Relaxed point defects in AgTh2V3O12 (I41/amd)

Each is one defect in a periodic cell, named by the atoms that it adds and removes. Nearby atoms may have rearranged, and its site needn't be the most stable one. Unless it was free, the lattice is the bulk crystal's, which may come from another functional.

Ag in place of one V atom (Ag5O48Th8V11, charge -4), loosely relaxed in r2SCAN:
72
Lattice="-7.3299 -7.3299 0 7.3299 -7.3299 0 3.665 -3.665 9.6824" pbc="T T T"
O 1.5 -9.176 0.143
O -1.495 -1.835 0.145
O -1.35 -9.138 0.268
O 1.362 -1.847 0.255
V 0.001 -12.835 0.797
Th -3.659 -9.16 0.8
V -0.002 -5.496 0.77
Th 3.667 -9.172 0.877
O 3.764 -11.468 1.237
O 3.564 -6.871 1.239
O -3.55 -6.798 1.482
O 3.533 -4.206 1.509
O 0.037 -14.116 1.92
O -0.033 -11.539 1.903
O -0.009 -6.771 1.924
O 0.007 -4.215 1.92
Ag -0.012 -9.17 2.416
Ag 7.346 -9.141 2.423
V 3.567 -5.601 2.426
V -3.573 -5.41 2.416
O -2.383 -9.191 2.935
O 2.397 -9.167 2.922
O 4.954 -9.152 2.914
O -4.961 -9.123 2.922
O 2.366 -12.716 3.344
O 4.961 -5.633 3.348
O 2.297 -5.605 3.609
O -2.302 -5.404 3.598
Th -0.002 -12.804 4.039
V -3.678 -9.159 4.042
Th -0.002 -5.485 3.962
V 3.679 -9.159 4.07
O 0.028 -10.495 4.558
O 7.312 -7.782 4.601
O 7.332 -10.645 4.694
O -0.007 -7.648 4.701
O -3.737 -10.61 4.986
O 3.701 -10.587 5.016
O -3.638 -7.71 4.992
O 3.663 -7.735 5.022
V 7.329 -9.166 5.604
V 0.002 -9.137 5.594
O 1.503 -12.81 5.709
Th 3.605 -12.836 5.722
O -1.515 -12.703 5.696
Th 3.714 -5.48 5.721
O 6.008 -12.829 6.171
O 1.313 -5.493 6.171
O -1.29 -9.191 6.717
O 1.285 -9.175 6.725
O 6.047 -9.147 6.739
O 8.619 -9.143 6.73
Ag -0.033 -12.925 7.257
Ag -3.664 -9.163 7.262
Ag 3.663 -9.164 7.26
V -0.005 -5.507 7.26
O 3.633 -14.118 7.798
O 3.655 -11.545 7.795
O 3.686 -6.78 7.788
O 3.679 -4.207 7.799
O -0.005 -6.827 8.345
O 7.329 -11.523 8.354
O 0.076 -14.358 8.846
O -0.026 -11.339 8.792
Th -0.013 -9.237 8.794
Th 7.343 -9.13 8.809
V 3.682 -12.829 8.925
V 3.652 -5.498 8.923
O 2.217 -16.559 9.534
O 5.114 -16.459 9.528
O 5.089 -9.184 9.503
O 2.239 -9.145 9.5

Ag in place of one V atom (Ag5O48Th8V11, charge -3, atomic moments summing to 0.9 μB), loosely relaxed in r2SCAN:
72
Lattice="-7.3299 -7.3299 0 7.3299 -7.3299 0 3.665 -3.665 9.6824" pbc="T T T"
O 1.53 -9.149 0.13
O -1.463 -1.884 0.132
O 1.411 -1.952 0.231
O -1.318 -9.031 0.335
V 0.02 -12.863 0.765
Th -3.614 -9.155 0.823
V 0.011 -5.479 0.775
Th 3.691 -9.184 0.874
O 3.733 -11.497 1.252
O 3.608 -6.86 1.257
O -3.578 -6.804 1.429
O 3.579 -4.21 1.439
O 0.079 -14.119 1.916
O -0.045 -11.557 1.862
O 0.021 -6.748 1.934
O -0.018 -4.202 1.927
Ag 0.007 -9.156 2.418
V 3.586 -5.577 2.421
V -3.603 -5.436 2.42
Ag 0.025 -1.806 2.42
O 4.963 -9.179 2.911
O -4.959 -9.082 2.925
O 2.417 -9.141 2.908
O -2.397 -9.207 2.977
O 2.359 -12.742 3.411
O 4.953 -5.583 3.402
O 2.303 -5.556 3.583
O -2.334 -5.429 3.587
Th 0.008 -12.774 4.015
Th -0.021 -5.47 3.965
V 3.687 -9.15 4.066
V -3.701 -9.143 4.076
O 0.133 -10.478 4.502
O 7.208 -7.745 4.616
O 7.28 -10.622 4.704
O 0.013 -7.63 4.714
O -3.81 -10.594 5.017
O 3.663 -10.586 5.012
O -3.642 -7.693 5.027
O 3.698 -7.703 4.996
V 0.039 -9.139 5.568
V 7.285 -9.142 5.606
O -1.472 -12.479 5.749
Th 3.699 -5.454 5.72
O 1.37 -12.917 5.839
Th 3.515 -12.825 5.77
O 5.973 -12.833 6.184
O 1.298 -5.484 6.167
O -1.261 -9.237 6.679
O 1.304 -9.173 6.725
O 8.595 -9.113 6.708
O 6.037 -9.114 6.788
Ag -0.345 -13.172 7.26
Ag 3.663 -9.165 7.261
Ag -3.651 -9.149 7.262
V -0.025 -5.522 7.261
O 3.718 -6.79 7.735
O 3.592 -14.088 7.844
O 3.655 -11.524 7.797
O 3.715 -4.231 7.815
O -0.009 -6.854 8.335
O 7.34 -11.529 8.355
O -0.095 -11.457 8.684
O 0.342 -14.3 8.772
Th 0.002 -9.313 8.754
Th 7.373 -9.128 8.804
V 3.684 -5.542 8.917
V 3.688 -12.789 8.954
O 2.235 -16.637 9.503
O 5.133 -16.47 9.495
O 2.243 -9.168 9.507
O 5.123 -9.134 9.526

Th in place of one O atom (Ag4O47Th9V12, charge +4), loosely relaxed in r2SCAN:
72
Lattice="-7.3299 -7.3299 0 7.3299 -7.3299 0 3.665 -3.665 9.6824" pbc="T T T"
O -1.463 -9.138 0.103
O 1.468 -1.882 0.239
O -1.424 -1.721 0.2
O 1.452 -9.111 0.304
V 0.045 -12.723 0.795
V 0.063 -5.411 0.785
Th 3.705 -9.051 0.918
Th -3.65 -9.046 1.036
O 3.681 -4.081 1.241
O 3.735 -11.417 1.329
O -3.589 -6.686 1.331
O 3.678 -6.691 1.275
O 0.066 -14.027 1.889
O 0.073 -6.708 1.867
O 0.016 -4.149 1.911
O 0.033 -11.484 1.963
Ag 0.047 -9.122 2.441
V 3.695 -5.381 2.393
Ag 0.059 -1.77 2.401
V 3.716 -12.713 2.459
O -2.297 -9.117 2.974
O 2.437 -9.071 2.999
O 4.996 -9.123 2.968
O -4.845 -9.066 3.054
O 2.399 -5.414 3.529
O 5.012 -5.418 3.481
O 2.42 -12.728 3.588
O -2.301 -5.382 3.566
Th 0.031 -12.816 3.945
Th 0.06 -5.451 3.956
V -3.536 -9.104 4.15
V 3.728 -9.104 4.087
O -0.01 -7.686 4.609
O 7.431 -7.744 4.551
O 7.426 -10.595 4.71
O 0.18 -10.58 4.767
O -3.538 -10.547 5.091
O -3.479 -7.659 5.107
O 3.717 -10.433 5.248
O 3.776 -7.731 5.196
V 0.09 -9.077 5.593
V 7.447 -9.115 5.561
Th 3.693 -5.35 5.738
Th 3.765 -12.891 5.75
O -1.357 -13.011 6.074
O 1.333 -13.103 6.23
O 6.076 -12.771 6.16
O 1.356 -5.479 6.18
O 8.692 -9.073 6.733
O -1.153 -9.127 6.766
O 6.137 -9.048 6.767
O 1.435 -8.893 6.757
Ag 1.681 -11.05 7.221
Ag 3.749 -16.435 7.313
V -0.094 -12.94 7.252
V 7.374 -12.754 7.285
Th 3.865 -8.968 7.269
O 3.798 -14.003 7.835
O 3.82 -11.399 7.828
O 3.667 -6.726 7.783
O 3.77 -4.167 7.839
O 7.353 -11.413 8.371
O 0.011 -6.72 8.421
O -0.135 -11.671 8.477
Th 7.501 -9.085 8.78
Th -0.071 -9.044 8.846
V 3.726 -12.758 8.992
V 3.703 -5.426 8.985
O 2.391 -9.1 9.323
O 5.101 -9.014 9.338
O 2.265 -16.378 9.51
O 5.171 -16.354 9.526

Th in place of one O atom (Ag4O47Th9V12, charge +6), loosely relaxed in r2SCAN:
72
Lattice="-7.3299 -7.3299 0 7.3299 -7.3299 0 3.665 -3.665 9.6824" pbc="T T T"
O -1.42 -1.813 0.072
O -1.426 -8.708 0.285
O 1.435 -1.868 0.312
V -0.09 -12.951 0.548
Th -3.641 -9.116 0.733
V -0.073 -5.308 0.833
Th 3.65 -9.172 0.856
O -3.573 -6.818 1.194
O 3.599 -6.799 1.182
O 3.605 -11.559 1.31
O 3.664 -4.176 1.277
O -0.16 -11.624 1.64
O -0.108 -14.134 1.772
O -0.134 -6.582 1.955
O -0.002 -4.034 1.999
Ag 0.072 -8.916 2.203
Ag 7.175 -9.079 2.368
V -3.664 -5.578 2.383
V 3.623 -5.54 2.36
O 2.247 -9.368 2.791
O 4.817 -9.348 2.894
O -3.11 -9.173 2.964
O 2.313 -13.137 3.436
O 4.954 -5.694 3.446
O -2.379 -5.644 3.546
O 2.338 -5.649 3.479
Th -0.046 -12.77 3.707
Th 0.018 -5.324 3.938
V 3.491 -9.467 3.957
O 6.945 -7.628 4.369
O -0.944 -10.163 4.527
V -2.718 -9.687 4.497
O 0.36 -7.533 4.635
O 3.467 -10.955 4.807
O 3.679 -3.728 4.942
O 7.833 -10.422 5.015
O 3.459 -8.12 5.039
V 0.053 -8.946 5.529
V 7.088 -8.912 5.501
O -3.469 -8.576 5.578
Th 3.598 -12.944 5.689
Th 3.78 -6.081 5.668
O 1.24 -12.701 5.911
O -1.317 -12.807 6.018
O 6.087 -12.789 6.118
O 1.49 -5.335 6.186
O 1.299 -9.486 6.52
O 5.844 -9.106 6.632
O 8.315 -8.475 6.669
O -1.042 -8.587 6.764
Th 2.426 -2.873 6.777
V -0.001 -12.765 7.11
V 0.084 -5.411 7.215
Ag 3.542 -9.229 7.289
O 3.693 -11.448 7.585
O 3.813 -4.386 7.652
O 3.083 -13.855 7.782
O 3.785 -6.935 7.861
Ag 4.632 -15.221 7.965
O 7.564 -11.271 8.102
O -0.051 -11.448 8.204
O -0.025 -14.012 8.325
O 0.086 -6.681 8.371
Th 0.135 -9.16 8.768
Th 7.06 -8.994 8.808
V 3.577 -12.562 8.869
V 3.733 -5.601 8.939
O 2.232 -16.741 9.028
O -2.189 -9.382 9.477
O 2.211 -8.924 9.485
O 5.145 -12.752 9.578
O 5.027 -9.106 9.571

Th in place of one O atom (Ag4O47Th9V12, charge +5, atomic moments summing to 0.8 μB), loosely relaxed in r2SCAN:
72
Lattice="-7.3299 -7.3299 0 7.3299 -7.3299 0 3.665 -3.665 9.6824" pbc="T T T"
O -1.537 -9.195 0.039
O 1.529 -1.938 0.202
O -1.401 -1.749 0.204
O 1.418 -9.126 0.307
V 0.051 -12.732 0.754
V 0.058 -5.415 0.792
Th 3.702 -9.077 0.93
Th -3.644 -9.041 1.096
O 3.684 -4.102 1.215
O 3.732 -11.426 1.322
O -3.587 -6.69 1.321
O 3.684 -6.709 1.3
O 0.083 -14.028 1.862
O 0.03 -11.486 1.919
O 0.054 -6.708 1.877
O 0.021 -4.149 1.916
Ag 0.049 -9.117 2.43
V 3.691 -5.377 2.398
Ag 0.069 -1.769 2.397
V 3.719 -12.718 2.455
O -2.306 -9.12 3.016
O 2.453 -9.076 3.003
O 5.01 -9.12 2.96
O -4.848 -9.057 3.089
O 2.397 -5.392 3.534
O 5.003 -5.392 3.486
O 2.427 -12.727 3.586
O -2.303 -5.378 3.567
Th 0.036 -12.793 3.891
Th 0.055 -5.433 3.954
V 3.75 -9.09 4.086
V -3.545 -9.092 4.2
O 0.003 -7.682 4.594
O 7.426 -7.705 4.57
O 0.208 -10.593 4.768
O 7.408 -10.568 4.752
O -3.559 -10.534 5.139
O -3.488 -7.639 5.131
O 3.798 -7.715 5.191
O 3.743 -10.418 5.253
V 0.107 -9.075 5.574
V 7.446 -9.076 5.581
Th 3.777 -12.862 5.747
Th 3.662 -5.343 5.741
O -1.349 -12.907 6.053
O 1.293 -13.072 6.227
O 6.076 -12.782 6.162
O 1.347 -5.493 6.185
O -1.135 -9.129 6.746
O 1.447 -8.892 6.749
O 6.147 -8.959 6.807
O 8.688 -9.027 6.758
V -0.122 -12.948 7.221
Ag 1.68 -11.04 7.24
V 7.367 -12.778 7.285
Ag -3.568 -9.109 7.316
Th 3.865 -8.969 7.276
O 3.796 -14.011 7.818
O 3.809 -11.416 7.831
O 3.688 -6.727 7.766
O 3.774 -4.178 7.855
O -0.167 -11.698 8.427
O 7.344 -11.445 8.389
O 0.008 -6.736 8.422
Th 7.497 -9.182 8.809
Th -0.063 -9.04 8.832
V 3.698 -12.785 8.987
V 3.725 -5.444 8.989
O 2.391 -9.098 9.324
O 5.102 -9.035 9.354
O 2.265 -16.401 9.484
O 5.176 -16.359 9.495

Th in place of one Ag atom (Ag3O48Th9V12, charge +3), loosely relaxed in r2SCAN:
72
Lattice="-7.3299 -7.3299 0 7.3299 -7.3299 0 3.665 -3.665 9.6824" pbc="T T T"
O -1.457 -1.842 0.196
O 1.453 -1.827 0.2
O -1.339 -9.157 0.348
O 1.339 -9.167 0.348
V 0.003 -12.8 0.722
V 0.001 -5.526 0.72
Th -3.746 -9.17 0.893
Th 3.747 -9.151 0.897
O 3.665 -11.507 1.311
O -3.658 -6.813 1.313
O 3.664 -6.81 1.308
O 3.676 -4.18 1.307
O 0.004 -14.063 1.869
O -0.001 -11.491 1.912
O 0.002 -6.833 1.913
O 0.001 -4.262 1.867
Th -0.002 -9.163 2.432
V -3.664 -5.494 2.418
V 3.667 -5.495 2.418
Ag 0.003 -1.833 2.419
O -2.332 -9.16 2.921
O 2.33 -9.16 2.92
O -4.901 -9.158 2.965
O 4.902 -9.159 2.966
O 2.348 -12.817 3.522
O -2.345 -5.496 3.522
O 2.351 -5.495 3.526
O 4.982 -5.486 3.528
Th -0.007 -12.907 3.941
Th 0.01 -5.416 3.942
V -3.638 -9.157 4.113
V 3.637 -9.16 4.112
O 0.008 -10.508 4.49
O -0.005 -7.814 4.491
O 7.322 -10.617 4.637
O 7.336 -7.707 4.636
O -3.645 -10.598 5.034
O 3.64 -10.606 5.034
O -3.644 -7.708 5.031
O 3.64 -7.715 5.027
V 0.002 -9.161 5.627
V 7.328 -9.162 5.586
Th 3.666 -12.822 5.713
Th 3.666 -5.492 5.771
O 6.014 -12.862 6.139
O -1.297 -12.791 6.147
O 1.318 -12.791 6.138
O 1.3 -5.533 6.147
O -1.28 -9.172 6.729
O 1.284 -9.152 6.728
O 6.058 -9.154 6.73
O 8.601 -9.171 6.727
V 0.015 -12.812 7.259
Ag -3.682 -9.18 7.258
Ag 3.684 -9.142 7.257
V -0.011 -5.506 7.258
O 3.658 -14.11 7.784
O 3.673 -11.542 7.786
O 3.674 -6.769 7.787
O 3.656 -4.226 7.791
O 0.036 -14.124 8.37
O 0.037 -11.509 8.38
O 7.292 -11.527 8.374
O -0.04 -6.811 8.378
Th 7.333 -9.159 8.747
Th 0.002 -9.161 8.803
V 3.665 -12.827 8.884
V 3.664 -5.499 8.931
O 2.228 -16.473 9.481
O 5.116 -16.468 9.483
O 2.22 -9.188 9.481
O 5.109 -9.186 9.485

Th in place of one V atom (Ag4O48Th9V11, charge -1), loosely relaxed in r2SCAN:
72
Lattice="-7.3299 -7.3299 0 7.3299 -7.3299 0 3.665 -3.665 9.6824" pbc="T T T"
O 1.295 -9.383 0.097
O -1.653 -1.962 0.056
O 1.161 -1.813 0.484
V -0.028 -12.864 0.714
V -0.067 -5.63 0.79
Th 3.533 -9.271 0.869
Th -3.919 -9.222 0.963
O 3.703 -11.575 1.136
O -3.66 -6.886 1.337
O 3.58 -6.935 1.383
O 3.581 -4.29 1.518
O -0.004 -11.494 1.744
O 0.046 -4.29 1.863
O 0.037 -14.037 1.964
O -0.031 -6.833 2.019
Ag -0.087 -9.132 2.231
V -3.542 -5.496 2.309
V 3.661 -5.625 2.53
Ag 7.289 -9.083 2.592
O 4.991 -9.125 2.819
O -2.463 -9.195 2.885
O 2.444 -9.209 2.966
O -5.006 -9.146 3.101
O 2.453 -12.731 3.322
O 5.05 -5.5 3.504
O -2.232 -5.402 3.452
O 2.406 -5.519 3.697
Th 0.057 -12.572 3.883
V 3.782 -9.082 4.041
Th 0.096 -5.37 3.972
V -3.637 -9.12 4.131
O -0.046 -10.321 4.349
O 7.484 -10.449 4.697
O 0.114 -7.511 4.787
O 3.806 -7.62 4.943
O 0.155 -14.785 4.987
O 3.929 -10.473 5.038
O -3.568 -7.604 4.952
O -3.613 -10.535 5.14
V 0.035 -9.064 5.528
Th 3.798 -12.684 5.573
O 1.594 -12.335 5.653
V 7.398 -9.037 5.701
Th 3.901 -5.429 5.833
O -1.202 -12.674 5.939
O 6.109 -12.748 6.099
O 1.428 -5.425 6.252
O -1.271 -9.163 6.63
O 1.283 -9.294 6.692
O 6.065 -9.134 6.759
O 8.581 -8.926 6.961
Th 0.517 -13.336 7.257
Ag -3.651 -9.171 7.26
Ag 3.628 -9.125 7.262
V 0.056 -5.559 7.255
O 3.293 -14.046 7.54
O 3.677 -11.55 7.771
O 3.787 -6.794 7.817
O 3.66 -4.24 7.901
O -0.056 -6.936 8.252
O 7.24 -11.621 8.424
O -0.161 -11.632 8.581
Th -0.058 -9.402 8.687
V 3.527 -12.886 8.817
Th 7.209 -9.304 8.941
O 6.886 -7.096 8.874
V 3.563 -5.554 8.992
O 5.046 -16.553 9.382
O 5 -9.437 9.491
O 2.125 -16.583 9.57
O 1.976 -12.91 9.585
O 2.145 -9.323 9.553

V in place of one O atom (Ag4O47Th8V13, charge +1), loosely relaxed in r2SCAN:
72
Lattice="-7.3299 -7.3299 0 7.3299 -7.3299 0 3.665 -3.665 9.6824" pbc="T T T"
O -1.611 -9.224 0.096
O 5.662 -5.835 0.181
O 1.24 -9.27 0.262
O 1.336 -1.924 0.277
O 5.704 -8.692 0.381
V 0.073 -12.961 0.729
V -0.018 -5.543 0.709
Th 3.378 -9.254 0.904
Th -3.731 -9.254 0.954
O 3.452 -6.929 1.14
O 3.642 -11.568 1.315
O 3.572 -4.256 1.257
O -3.727 -6.882 1.357
V 5.501 -7.089 1.618
O 0.006 -4.254 1.821
O 0.204 -11.763 1.915
O 0.123 -6.786 1.883
Ag 0.701 -15.151 2.21
V -3.651 -5.555 2.433
V 3.617 -5.591 2.356
Ag -0.008 -9.123 2.487
O 4.919 -8.664 2.839
O -2.352 -9.233 2.919
O -4.898 -9.176 3.026
O 2.419 -9.239 3.053
O 5.26 -5.774 3.114
O -2.297 -5.575 3.468
O 2.412 -12.855 3.617
O 2.474 -5.614 3.694
Th 0.089 -5.412 3.879
Th 0.043 -12.704 4.046
V -3.569 -9.216 4.131
V 3.781 -9.079 4.105
O 7.453 -10.571 4.616
O 0.032 -10.527 4.611
O 7.531 -7.646 4.63
O 0.139 -7.605 4.688
O 3.992 -10.611 4.873
O -3.53 -10.71 5.024
O -3.543 -7.763 5.062
O 3.664 -7.739 5.188
V 7.462 -9.126 5.544
V 0.085 -9.077 5.582
Th 3.697 -12.835 5.731
Th 3.592 -5.516 5.902
O 6.003 -12.881 6.082
O -1.342 -12.842 6.149
O 1.3 -12.766 6.234
O 1.293 -5.405 6.221
O 6.114 -9.105 6.607
O -1.212 -9.082 6.689
O 1.33 -9.186 6.758
O 8.656 -9.189 6.799
V 7.26 -12.867 7.249
Ag 3.692 -9.186 7.23
Ag 3.682 -16.5 7.335
V -0.047 -12.85 7.304
O 3.584 -14.147 7.749
O 3.63 -11.596 7.758
O 3.689 -4.204 7.884
O 3.323 -6.695 8.009
O 7.105 -11.565 8.334
O -0.086 -14.183 8.375
O -0.115 -11.56 8.417
O -0.048 -6.835 8.398
Th 7.212 -9.219 8.696
Th 0 -9.21 8.751
V 3.525 -12.878 8.892
V 3.517 -5.402 9.101
O -2.224 -9.432 9.346
O 5.024 -9.172 9.324
O 2.133 -9.302 9.566

V in place of one O atom (Ag4O47Th8V13, charge +3, atomic moments summing to 1.9 μB), loosely relaxed in r2SCAN:
72
Lattice="-7.3299 -7.3299 0 7.3299 -7.3299 0 3.665 -3.665 9.6824" pbc="T T T"
O -1.657 -9.235 0.072
O 5.738 -5.847 0.112
O 1.193 -9.22 0.304
O 5.665 -8.725 0.292
O 1.247 -1.66 0.408
V 0.013 -12.558 0.504
V 0.035 -5.466 0.73
Th 3.328 -9.282 0.888
Th -3.776 -9.178 0.959
O 3.632 -11.55 1.321
O 3.593 -6.884 1.267
O -3.707 -6.843 1.319
O 3.571 -4.222 1.288
V 5.567 -7.247 1.633
O 0.126 -6.72 1.891
O 0.048 -4.178 1.866
O 0.196 -11.689 1.957
V -3.671 -5.545 2.43
V 3.622 -5.516 2.4
Ag -0.011 -9.092 2.493
Ag 0.159 -1.773 2.506
O 4.98 -8.815 2.811
O -2.326 -9.179 2.879
O -4.849 -9.277 3.066
O 2.441 -9.228 3.051
O 5.183 -5.809 3.153
O -2.326 -5.577 3.48
O 2.379 -12.894 3.594
O 2.446 -5.523 3.654
Th 0.033 -5.451 3.905
Th 0.059 -12.681 4.055
V -3.5 -9.258 4.129
V 3.797 -9.127 4.106
O 7.442 -7.665 4.432
O 7.432 -10.563 4.633
O 0.075 -10.551 4.66
O 0.162 -7.62 4.666
O 3.963 -10.636 4.894
O -3.382 -10.78 4.973
O -3.524 -7.807 5.082
O 3.704 -7.754 5.144
V 7.44 -9.078 5.504
V 0.116 -9.074 5.595
Th 3.676 -12.902 5.733
Th 3.625 -5.545 5.889
O 6.005 -12.878 6.093
O -1.328 -12.843 6.124
O 1.288 -12.844 6.22
O 1.298 -5.396 6.236
O 6.118 -9.054 6.586
O -1.17 -9.061 6.712
O 8.65 -9.087 6.734
O 1.374 -9.139 6.759
Ag -3.613 -9.183 7.227
Ag 3.728 -9.21 7.241
V -0.057 -12.843 7.303
V 7.26 -12.832 7.262
O 3.589 -11.609 7.735
O 3.589 -14.172 7.807
O 3.678 -4.157 7.826
O 3.469 -6.669 8.026
O -0.17 -14.15 8.404
O -0.119 -11.527 8.387
O 7.074 -11.527 8.351
O -0.066 -6.806 8.408
Th 0.082 -9.191 8.746
Th 7.25 -9.173 8.667
V 3.491 -12.857 8.9
V 3.521 -5.323 9.061
O -2.212 -9.333 9.406
O 5.1 -9.149 9.37
O 2.203 -9.206 9.565

V in place of one O atom (Ag4O47Th8V13, charge +5, atomic moments summing to 1.8 μB), loosely relaxed in r2SCAN:
72
Lattice="-7.3299 -7.3299 0 7.3299 -7.3299 0 3.665 -3.665 9.6824" pbc="T T T"
V -0.019 -12.272 0.249
O -1.691 -8.669 0.181
O 5.599 -8.775 0.304
O 5.974 -6.081 0.296
O 1.082 -9.048 0.465
O 1.207 -1.526 0.499
V 0.075 -5.404 0.687
Th 3.276 -9.317 0.863
Th -3.791 -9.21 0.962
O 3.622 -11.572 1.248
O -3.752 -6.871 1.266
O 3.586 -6.923 1.26
O 3.713 -4.263 1.279
V 5.551 -7.412 1.668
O 0.201 -11.735 1.836
O 0.106 -4.118 1.806
O 0.133 -6.643 1.865
V -3.685 -5.563 2.352
V 3.661 -5.563 2.376
Ag 7.867 -8.473 2.486
Ag -0.03 -8.971 2.611
O 4.912 -8.856 2.818
O -2.315 -9.178 2.875
O 2.389 -9.3 3.047
O -4.812 -9.392 3.089
O 5.237 -5.913 3.07
O -2.345 -5.583 3.417
O 2.356 -12.908 3.513
O 2.494 -5.498 3.612
Th 0.045 -5.381 3.839
Th 0.051 -12.607 4.035
V -3.453 -9.314 4.141
V 3.727 -9.166 4.105
O 7.436 -7.631 4.372
O 0.042 -10.507 4.624
O 7.389 -10.52 4.631
O 0.192 -7.556 4.673
O -3.279 -10.858 4.94
O 3.897 -10.667 4.941
O -3.536 -7.855 5.124
O 3.639 -7.77 5.102
V 7.423 -9.059 5.486
Th 3.691 -12.902 5.573
V 0.131 -9.025 5.571
Th 3.613 -5.593 5.92
O 5.999 -12.867 6.028
O -1.325 -12.921 6.107
O 1.296 -12.824 6.188
O 1.297 -5.394 6.242
O 6.119 -9.014 6.592
O 1.395 -9.146 6.727
O 8.648 -9.099 6.707
O -1.146 -9.018 6.699
Ag -3.553 -9.323 7.051
V 7.227 -12.837 7.227
Ag 3.747 -9.277 7.228
V -0.048 -12.868 7.28
O 3.668 -12.044 7.695
O 3.6 -4.176 7.858
O 3.552 -6.68 8.1
O -0.208 -11.54 8.327
O 7.039 -11.541 8.336
O -0.06 -14.143 8.448
O -0.158 -6.81 8.385
Th 7.277 -9.195 8.638
Th 0.125 -9.212 8.716
O 3.181 -14.628 8.771
V 3.381 -12.884 9.137
V 3.496 -5.325 9.103
O 5.166 -9.138 9.334
O 5.076 -16.605 9.383
O 2.246 -9.144 9.501

V in place of one O atom (Ag4O47Th8V13, charge +2, atomic moments summing to 0.9 μB), loosely relaxed in r2SCAN:
72
Lattice="-7.3299 -7.3299 0 7.3299 -7.3299 0 3.665 -3.665 9.6824" pbc="T T T"
O -1.62 -9.213 0.09
O 5.778 -5.957 0.229
O 1.214 -9.269 0.264
O 1.321 -1.885 0.303
O 5.692 -8.78 0.391
V 0.125 -12.901 0.655
V 0.036 -5.551 0.727
Th 3.328 -9.269 0.908
Th -3.733 -9.235 0.93
O 3.542 -6.934 1.24
O 3.608 -4.234 1.198
O 3.644 -11.562 1.299
O -3.746 -6.866 1.341
V 5.505 -7.273 1.683
O 0.041 -4.249 1.82
O 0.259 -11.77 1.89
O 0.155 -6.782 1.907
Ag 0.756 -15.105 2.202
V -3.68 -5.543 2.425
V 3.537 -5.49 2.4
Ag -0.024 -9.111 2.474
O -2.351 -9.248 2.904
O 4.936 -8.75 2.87
O -4.894 -9.187 3.019
O 2.41 -9.259 3.07
O 5.21 -5.875 3.11
O -2.332 -5.572 3.469
O 2.372 -12.854 3.598
O 2.413 -5.551 3.737
Th 0.036 -5.393 3.888
Th -0.004 -12.676 4.064
V -3.561 -9.232 4.12
V 3.757 -9.113 4.132
O 0.007 -10.51 4.587
O 7.43 -10.545 4.63
O 7.522 -7.63 4.559
O 0.123 -7.585 4.692
O 3.963 -10.628 4.908
O -3.515 -10.729 5.014
O -3.539 -7.778 5.047
O 3.643 -7.758 5.188
V 7.461 -9.092 5.533
V 0.086 -9.062 5.57
Th 3.656 -12.867 5.724
Th 3.582 -5.531 5.908
O 5.979 -12.864 6.102
O -1.365 -12.828 6.136
O 1.269 -12.755 6.213
O 1.273 -5.385 6.241
O 6.134 -9.068 6.619
O 1.355 -9.17 6.726
O -1.19 -9.068 6.698
O 8.665 -9.164 6.785
V -0.071 -12.833 7.293
V 7.24 -12.849 7.262
Ag -3.63 -9.187 7.27
Ag 3.726 -9.193 7.256
O 3.611 -11.601 7.742
O 3.553 -14.16 7.753
O 3.665 -4.219 7.903
O 3.357 -6.723 8.011
O -0.1 -14.17 8.355
O 7.091 -11.553 8.362
O -0.132 -11.539 8.404
O -0.057 -6.824 8.403
Th 0.1 -9.2 8.725
Th 7.258 -9.203 8.703
V 3.506 -12.875 8.879
V 3.514 -5.428 9.102
O -2.196 -9.319 9.309
O 5.092 -9.202 9.35
O 2.19 -9.315 9.567

V in place of one O atom (Ag4O47Th8V13, charge +4, atomic moments summing to 0.9 μB), loosely relaxed in r2SCAN:
72
Lattice="-7.3299 -7.3299 0 7.3299 -7.3299 0 3.665 -3.665 9.6824" pbc="T T T"
V -0.009 -12.269 0.237
O -1.683 -8.678 0.176
O 5.614 -8.77 0.303
O 5.994 -6.078 0.271
O 1.092 -9.046 0.451
O 1.203 -1.529 0.488
V 0.073 -5.405 0.705
Th -3.798 -9.21 0.934
Th 3.3 -9.249 0.873
O 3.612 -6.905 1.226
O 3.75 -4.216 1.181
O 3.61 -11.544 1.253
O -3.754 -6.852 1.255
V 5.526 -7.345 1.7
O 0.208 -11.726 1.821
O 0.136 -4.124 1.83
O 0.142 -6.656 1.868
V -3.69 -5.543 2.345
V 3.599 -5.462 2.397
Ag 7.838 -8.52 2.498
Ag -0.019 -9.001 2.598
O 4.922 -8.852 2.821
O -2.307 -9.168 2.863
O -4.806 -9.412 3.074
O 2.396 -9.28 3.059
O 5.272 -5.929 3.071
O -2.348 -5.576 3.409
O 2.348 -12.902 3.503
O 2.454 -5.536 3.718
Th 0.064 -5.404 3.858
Th 0.009 -12.645 4.014
V -3.448 -9.308 4.123
V 3.742 -9.167 4.107
O 7.459 -7.663 4.405
O 0.032 -10.536 4.627
O 7.41 -10.546 4.668
O 0.18 -7.595 4.673
O -3.272 -10.842 4.93
O 3.912 -10.68 4.926
O -3.544 -7.845 5.106
O 3.659 -7.804 5.146
V 7.441 -9.08 5.526
Th 3.673 -12.896 5.559
V 0.126 -9.06 5.576
Th 3.603 -5.6 5.898
O 5.983 -12.894 6.031
O -1.338 -12.913 6.092
O 1.295 -12.828 6.171
O 1.281 -5.418 6.264
O 6.134 -9.034 6.621
O 1.393 -9.17 6.734
O 8.666 -9.113 6.747
O -1.155 -9.031 6.7
Ag -3.559 -9.321 7.042
V 7.205 -12.846 7.236
Ag 3.753 -9.257 7.24
V -0.053 -12.852 7.254
O 3.663 -12.037 7.684
O 3.599 -4.174 7.833
O 3.528 -6.674 8.093
O -0.199 -11.525 8.311
O 7.027 -11.536 8.325
O -0.072 -14.131 8.406
O -0.167 -6.807 8.4
Th 0.119 -9.199 8.719
Th 7.292 -9.19 8.701
O 3.203 -14.625 8.751
V 3.391 -12.883 9.126
V 3.488 -5.313 9.092
O 5.139 -9.133 9.327
O 5.084 -16.613 9.373
O 2.23 -9.13 9.539
